Relaxed structures: Pca21 ZrO2(100) on P-1 Ca2V2O7(101)

2 cells of ZrO2(100) on 1 of Ca2V2O7(101), with [01-1] along [010]; the film is strained by +1.4% and −4.5% in the plane and +1.6% along its normal. The learned potential PET-MAD placed the film on the substrate, for up to three pairs of terminations. DFT then relaxed up to 6 Å on each side of the interface, with the rest of the substrate held and the rest of the film rigid, and the same atoms of each slab alone.

The interface (16 Ca, 112 O, 16 V and 28 Zr atoms), relaxed in r2SCAN+rVV10:
172
Lattice="6.9153 0 0 -0.3245 7.2178 0 0 0 57.6" pbc="T T F"
O 3.728 1.116 7.148
Ca 5.85 1.218 7.913
O 1.129 1.813 8.17
V 2.56 0.858 8.32
O 1.918 6.483 8.571
O 5.535 2.959 9.344
O 5.548 6.729 9.274
O 3.378 1.235 9.935
Ca 0.791 3.172 10.153
O 3.06 3.957 10.197
V 4.203 2.744 10.377
V 6.239 6.677 10.79
O 0.404 5.375 10.93
Ca 2.722 6.163 10.877
O 0.493 0.954 11.166
O 4.929 6.436 11.893
O 4.763 2.652 11.961
O 0.947 3.08 12.458
O 2.596 0.37 12.665
V 1.275 1.339 13.014
O 2.957 4.828 12.975
Ca 5.305 4.503 13.246
Ca 4.665 0.888 13.584
V 1.782 4.042 13.82
O 0.077 0.565 13.853
O 0.448 5.014 14.146
O 2.114 2.294 14.371
O 5.176 2.798 14.901
O 4.694 6.179 14.987
O 2.569 4.405 15.649
Ca -0.027 6.465 15.869
O 2.287 7.167 15.921
V 3.383 5.882 16.079
V 5.782 2.761 16.493
O -0.038 1.477 16.651
Ca 2.276 2.178 16.703
O 6.596 4.239 16.924
O 4.471 2.465 17.585
O 3.988 5.846 17.672
O 0.135 6.349 18.201
O 1.801 3.63 18.426
O 2.496 0.86 18.72
V 0.468 4.602 18.752
Ca 4.824 0.537 18.988
Ca 3.86 4.141 19.326
V 1.3 0.076 19.563
O 6.187 3.818 19.595
O -0.033 1.048 19.889
O 1.308 5.546 20.113
O 4.371 6.051 20.643
O 4.213 2.213 20.73
O 2.087 0.44 21.391
Ca 6.407 2.5 21.612
O 1.806 3.201 21.664
V 2.901 1.917 21.822
V 4.976 6.014 22.235
O 6.072 4.729 22.393
Ca 1.47 5.431 22.446
O 6.114 0.273 22.666
O 3.665 5.717 23.328
O 3.507 1.88 23.414
O 6.569 2.384 23.944
O 0.995 6.882 24.168
V -0.014 0.637 24.494
O 1.691 4.113 24.462
Ca 4.018 3.79 24.731
Ca 3.387 0.156 25.03
V 0.496 3.334 25.305
O 5.403 7.075 25.351
O 6.083 4.296 25.665
O 0.828 1.593 25.85
O 3.896 2.018 26.389
O 3.436 5.453 26.358
O 1.306 3.692 27.143
O 1.029 6.487 27.349
Ca 5.613 5.754 27.418
V 2.138 5.2 27.476
V 4.48 1.967 27.975
Ca 1.065 1.429 28.141
O 5.611 0.731 28.163
O 5.34 3.5 28.382
O 3.181 1.851 29.038
O 2.879 5.194 28.965
O -0.233 5.288 29.787
O 0.543 2.644 30.037
V 6.172 3.752 29.97
Ca 2.643 3.728 30.573
O 4.939 3.543 31.191
O 1.567 0.324 32.214
O 1.044 3.874 32.292
O 3.44 5.341 32.48
O 5.682 1.387 32.693
Zr 0.732 1.951 32.962
Zr 1.39 5.745 33.16
Zr 4.633 3.499 33.28
Zr 4.48 6.906 33.499
O 3.136 2.385 33.72
O 6.29 5.989 33.703
O 6.115 3.123 34.604
O 2.594 6.766 34.55
O 4.398 5.001 34.837
O 1.069 1.385 34.861
O 1.259 4.688 35.086
O 4.902 0.741 35.284
Zr 2.902 1.438 35.75
Zr 6.249 5.048 35.784
Zr 6.456 1.656 36.201
Zr 2.85 5.274 36.191
O 3.496 3.173 36.605
O -0.119 6.787 36.656
O 6.475 3.534 37.221
O 2.831 7.14 37.214
O 1.337 1.698 37.442
O 4.627 5.297 37.458
O 5.309 1.4 37.959
O 1.689 5.009 37.959
Zr 4.638 3.445 38.467
Zr 1.018 7.054 38.467
Zr 1.067 3.286 38.822
Zr 4.362 6.895 38.822
O 3.032 2.666 39.369
O 6.328 6.275 39.369
O 6.154 3.21 39.901
O 2.534 6.819 39.901
O 1.047 1.404 40.084
O 4.343 5.013 40.084
O 4.843 0.861 40.617
O 1.223 4.47 40.617
Zr 2.877 1.482 41.162
Zr 6.173 5.091 41.162
Zr 6.447 1.64 41.519
Zr 2.827 5.249 41.519
O 3.497 3.205 42.028
O -0.123 6.814 42.028
O 6.441 3.508 42.57
O 2.821 7.117 42.57
O 1.337 1.705 42.773
O 4.632 5.314 42.773
O 5.309 1.4 43.316
O 1.689 5.009 43.316
Zr 4.638 3.445 43.824
Zr 1.018 7.054 43.824
Zr 1.067 3.286 44.179
Zr 4.362 6.895 44.179
O 3.032 2.666 44.726
O 6.328 6.275 44.726
O 6.163 3.208 45.21
O 2.543 6.817 45.21
O 1.061 1.403 45.512
O 4.356 5.012 45.512
O 4.815 0.927 45.936
O 1.196 4.536 45.936
Zr 2.899 1.472 46.55
Zr 6.195 5.081 46.55
Zr 6.435 1.603 46.869
Zr 2.815 5.212 46.869
O 3.251 3.23 47.478
O 6.546 6.838 47.478
O 6.385 3.437 47.797
O 2.765 7.046 47.797
O 1.266 1.61 48.341
O 4.562 5.219 48.341
O 5.022 1.478 48.599
O 1.402 5.087 48.599
Zr 4.65 3.348 49.294
Zr 1.03 6.957 49.294
Zr 1.107 3.326 49.444
Zr 4.403 6.935 49.444
O 2.93 3.269 50.292
O 6.226 6.878 50.292
O 6.322 3.403 50.442
O 2.702 7.012 50.442

The strained slab of Pca21 ZrO2(100) alone (56 O and 28 Zr atoms), relaxed in r2SCAN+rVV10:
84
Lattice="6.9153 0 0 -0.3245 7.2178 0 0 0 32" pbc="T T F"
O 1.533 0.327 6.885
O 0.872 3.89 6.992
O 3.645 5.292 7.172
O 5.612 1.551 7.295
Zr 0.735 2.008 7.654
Zr 1.404 5.725 7.772
Zr 4.601 3.531 7.982
Zr 4.523 6.943 8.174
O 6.345 6.088 8.425
O 3.114 2.461 8.465
O 2.628 6.775 9.172
O 6.095 3.148 9.307
O 1.072 1.414 9.55
O 4.434 5.021 9.54
O 1.281 4.708 9.746
O 4.915 0.771 9.95
Zr 2.904 1.454 10.436
Zr 6.284 5.077 10.468
Zr 6.463 1.683 10.89
Zr 2.866 5.287 10.864
O 3.497 3.189 11.293
O -0.112 6.815 11.349
O 6.49 3.558 11.909
O 2.84 7.152 11.882
O 1.349 1.718 12.127
O 4.636 5.315 12.146
O 5.319 1.421 12.642
O 1.699 5.03 12.642
Zr 4.648 3.466 13.15
Zr 1.028 7.075 13.15
Zr 1.077 3.306 13.505
Zr 4.373 6.915 13.505
O 3.042 2.687 14.052
O 6.338 6.296 14.052
O 6.164 3.23 14.584
O 2.544 6.839 14.584
O 1.058 1.424 14.767
O 4.353 5.033 14.767
O 4.853 0.882 15.299
O 1.233 4.491 15.299
Zr 2.888 1.502 15.845
Zr 6.183 5.111 15.845
Zr 6.457 1.661 16.202
Zr 2.838 5.269 16.202
O 3.507 3.225 16.711
O -0.113 6.834 16.711
O 6.452 3.529 17.252
O 2.832 7.138 17.252
O 1.347 1.725 17.456
O 4.643 5.334 17.456
O 5.319 1.421 17.998
O 1.699 5.03 17.998
Zr 4.648 3.466 18.506
Zr 1.028 7.075 18.506
Zr 1.077 3.306 18.861
Zr 4.373 6.915 18.861
O 3.042 2.687 19.409
O 6.338 6.296 19.409
O 6.174 3.228 19.892
O 2.554 6.837 19.892
O 1.071 1.423 20.194
O 4.367 5.032 20.194
O 4.826 0.948 20.619
O 1.206 4.556 20.619
Zr 2.909 1.493 21.233
Zr 6.205 5.101 21.233
Zr 6.445 1.623 21.552
Zr 2.825 5.232 21.552
O 3.261 3.25 22.161
O 6.557 6.859 22.161
O 6.395 3.458 22.48
O 2.776 7.066 22.48
O 1.277 1.63 23.023
O 4.572 5.239 23.023
O 5.032 1.498 23.281
O 1.413 5.107 23.281
Zr 4.66 3.368 23.977
Zr 1.041 6.977 23.977
Zr 1.118 3.346 24.127
Zr 4.413 6.955 24.127
O 2.941 3.29 24.975
O 6.236 6.899 24.975
O 6.332 3.423 25.125
O 2.712 7.032 25.125
